Relaxed structures: Fm-3m Ir(110) on Fm-3m Mg2Si(110)

8 cells of Ir(110) on 3 of Mg2Si(110), with [001] along [1-1-2]; the film is strained by +1.0% and +1.0% in the plane and −0.4% along its normal. The learned potential PET-MAD placed the film on the substrate, for up to three pairs of terminations. DFT then relaxed up to 6 Å on each side of the interface, with the rest of the substrate held and the rest of the film rigid, and the same atoms of each slab alone.

The interface (Ir72Mg60Si30), relaxed in r2SCAN+rVV10:
162
Lattice="4.4702 6.3218 0 -8.9404 6.3218 0 0 0 46.08" pbc="T T F"
Si -2.237 3.16 6.747
Si 2.233 3.16 6.747
Si -2.237 9.482 6.747
Mg -0.001 1.705 6.862
Mg -4.471 4.61 6.867
Mg -0.001 4.61 6.867
Mg -4.471 8.026 6.862
Mg -0.001 8.026 6.862
Mg -4.471 10.932 6.867
Si 0.001 0.001 8.963
Mg -2.234 1.607 8.985
Mg -2.233 4.716 8.986
Mg 2.237 4.716 8.986
Si -4.469 6.322 8.963
Si 0.001 6.322 8.963
Mg -6.704 7.928 8.985
Mg -2.234 7.928 8.985
Mg -2.234 11.038 8.986
Mg 0 1.58 11.237
Si -2.235 3.161 11.237
Si 2.235 3.161 11.237
Mg -4.47 4.741 11.237
Mg 0 4.741 11.237
Mg -4.47 7.902 11.237
Mg 0 7.902 11.237
Si -2.235 9.483 11.237
Mg -4.47 11.063 11.237
Si 0 0 13.472
Mg -2.235 1.58 13.472
Mg -6.705 4.741 13.472
Mg -2.235 4.741 13.472
Mg 2.235 4.741 13.472
Si -4.47 6.322 13.472
Si 0 6.322 13.472
Mg -6.705 7.902 13.472
Mg -2.235 7.902 13.472
Mg 0 1.58 15.707
Si -2.235 3.161 15.707
Si 2.235 3.161 15.707
Mg -4.47 4.741 15.707
Mg 0 4.741 15.707
Mg -4.47 7.902 15.707
Mg 0 7.902 15.707
Si -2.235 9.483 15.707
Mg -4.47 11.063 15.707
Si 0 0 17.942
Mg -2.235 1.58 17.942
Mg -6.705 4.741 17.942
Mg -2.235 4.741 17.942
Mg 2.235 4.741 17.942
Si -4.47 6.322 17.942
Si 0 6.322 17.942
Mg -6.705 7.902 17.942
Mg -2.235 7.902 17.942
Mg 0 1.58 20.178
Si -2.235 3.161 20.178
Si 2.235 3.161 20.178
Mg -4.47 4.741 20.178
Mg 0 4.741 20.178
Mg -4.47 7.902 20.178
Mg 0 7.902 20.178
Si -2.235 9.483 20.178
Mg -4.47 11.063 20.178
Mg -2.154 1.569 22.383
Mg -2.222 4.76 22.362
Si -4.484 6.333 22.371
Si 0.041 6.323 22.379
Mg -6.815 7.866 22.417
Mg -2.205 7.925 22.382
Mg -2.343 11.077 22.435
Mg 2.381 4.67 22.482
Si 4.451 6.312 22.487
Mg -4.445 8.047 24.37
Si -2.208 3.156 24.545
Mg -4.43 4.698 24.504
Mg 0.092 4.698 24.468
Mg 0.044 7.957 24.518
Si -2.295 9.632 24.667
Si -6.773 9.282 24.755
Mg -0.109 1.465 24.955
Mg -5.031 11.048 25.616
Mg -2.256 7.896 26.63
Mg -1.581 4.55 26.755
Si 0.146 6.435 26.783
Si -4.078 5.643 26.959
Mg -2.98 2.243 27.198
Mg -2.512 11.161 27.183
Mg 1.305 3.74 27.277
Mg -5.291 8.339 27.312
Si 3.871 6.741 27.597
Ir -5.181 10.794 28.598
Ir -0.812 2.798 28.714
Ir 1.533 6.075 28.659
Ir -0.771 7.564 28.724
Ir -3.112 4.465 28.764
Ir -5.327 6.071 28.797
Ir -7.533 7.572 28.751
Ir -3.046 9.144 28.804
Ir 1.452 3.655 30.009
Ir -0.798 5.204 30.01
Ir -0.824 9.946 30.044
Ir -3.017 6.81 30.069
Ir 3.685 6.791 30.11
Ir -5.275 8.405 30.073
Ir 1.416 8.409 30.069
Ir -3.029 11.524 30.059
Ir -0.797 2.856 31.389
Ir -3.02 4.433 31.408
Ir -5.256 6.009 31.419
Ir 1.44 6.01 31.367
Ir -7.502 7.607 31.405
Ir -0.797 7.591 31.394
Ir -3.044 9.172 31.436
Ir -5.276 10.757 31.383
Ir -0.791 5.228 32.738
Ir -0.796 9.967 32.748
Ir 1.437 3.653 32.75
Ir -3.031 6.8 32.756
Ir 3.668 6.806 32.775
Ir -5.271 8.388 32.764
Ir 1.44 8.383 32.754
Ir -3.031 11.552 32.755
Ir -0.797 2.855 34.107
Ir -3.032 4.435 34.107
Ir -5.267 6.016 34.107
Ir 1.438 6.016 34.107
Ir -7.502 7.596 34.107
Ir -0.797 7.596 34.107
Ir -3.032 9.177 34.107
Ir -5.267 10.757 34.107
Ir 1.437 3.645 35.423
Ir -0.798 5.225 35.423
Ir -3.033 6.806 35.423
Ir 3.672 6.806 35.423
Ir -5.268 8.386 35.423
Ir 1.437 8.386 35.423
Ir -0.798 9.967 35.423
Ir -3.033 11.547 35.423
Ir -0.798 2.856 36.794
Ir -3.033 4.436 36.794
Ir -5.268 6.017 36.794
Ir 1.437 6.017 36.794
Ir -7.503 7.597 36.794
Ir -0.798 7.597 36.794
Ir -3.033 9.178 36.794
Ir -5.268 10.758 36.794
Ir 1.44 3.645 38.196
Ir -0.795 5.226 38.196
Ir -3.03 6.806 38.196
Ir 3.675 6.806 38.196
Ir -5.265 8.387 38.196
Ir 1.44 8.387 38.196
Ir -0.795 9.967 38.196
Ir -3.03 11.548 38.196
Ir -0.793 2.854 39.371
Ir -3.028 4.434 39.371
Ir -5.263 6.014 39.371
Ir 1.442 6.014 39.371
Ir -7.499 7.595 39.371
Ir -0.793 7.595 39.371
Ir -3.028 9.175 39.371
Ir -5.263 10.756 39.371

The strained slab of Fm-3m Ir(110) alone (Ir72), relaxed in r2SCAN+rVV10:
72
Lattice="4.4702 6.3218 0 -8.9404 6.3218 0 0 0 24" pbc="T T F"
Ir -0.788 2.879 6.753
Ir -3.023 4.46 6.753
Ir -5.258 6.04 6.753
Ir 1.447 6.04 6.753
Ir -7.494 7.621 6.753
Ir -0.788 7.62 6.753
Ir -3.023 9.201 6.753
Ir -5.259 10.781 6.753
Ir 1.447 3.669 7.919
Ir -0.788 5.25 7.919
Ir -3.023 6.83 7.919
Ir 3.682 6.83 7.92
Ir -5.258 8.411 7.92
Ir 1.447 8.411 7.92
Ir -0.788 9.991 7.919
Ir -3.023 11.571 7.919
Ir -0.788 2.879 9.33
Ir -3.023 4.46 9.33
Ir -5.258 6.04 9.33
Ir 1.447 6.04 9.33
Ir -7.494 7.621 9.33
Ir -0.788 7.62 9.33
Ir -3.023 9.201 9.33
Ir -5.258 10.781 9.33
Ir 1.447 3.669 10.662
Ir -0.788 5.25 10.662
Ir -3.023 6.83 10.662
Ir 3.682 6.83 10.662
Ir -5.258 8.411 10.662
Ir 1.447 8.411 10.662
Ir -0.788 9.991 10.662
Ir -3.023 11.572 10.662
Ir -0.787 2.879 12.006
Ir -3.023 4.459 12.006
Ir -5.258 6.04 12.006
Ir 1.448 6.04 12.006
Ir -7.493 7.62 12.006
Ir -0.787 7.62 12.006
Ir -3.023 9.201 12.006
Ir -5.258 10.781 12.006
Ir 1.447 3.669 13.322
Ir -0.788 5.249 13.322
Ir -3.023 6.83 13.322
Ir 3.682 6.83 13.322
Ir -5.258 8.41 13.322
Ir 1.447 8.41 13.322
Ir -0.788 9.991 13.322
Ir -3.023 11.571 13.322
Ir -0.788 2.88 14.694
Ir -3.023 4.46 14.694
Ir -5.258 6.041 14.694
Ir 1.447 6.041 14.694
Ir -7.493 7.621 14.694
Ir -0.788 7.621 14.694
Ir -3.023 9.202 14.694
Ir -5.258 10.782 14.694
Ir 1.45 3.669 16.095
Ir -0.785 5.25 16.095
Ir -3.021 6.83 16.095
Ir 3.685 6.83 16.095
Ir -5.256 8.411 16.095
Ir 1.45 8.411 16.095
Ir -0.785 9.991 16.095
Ir -3.021 11.572 16.095
Ir -0.784 2.877 17.27
Ir -3.019 4.458 17.27
Ir -5.254 6.038 17.27
Ir 1.452 6.038 17.27
Ir -7.489 7.619 17.27
Ir -0.783 7.619 17.27
Ir -3.019 9.199 17.27
Ir -5.254 10.78 17.27
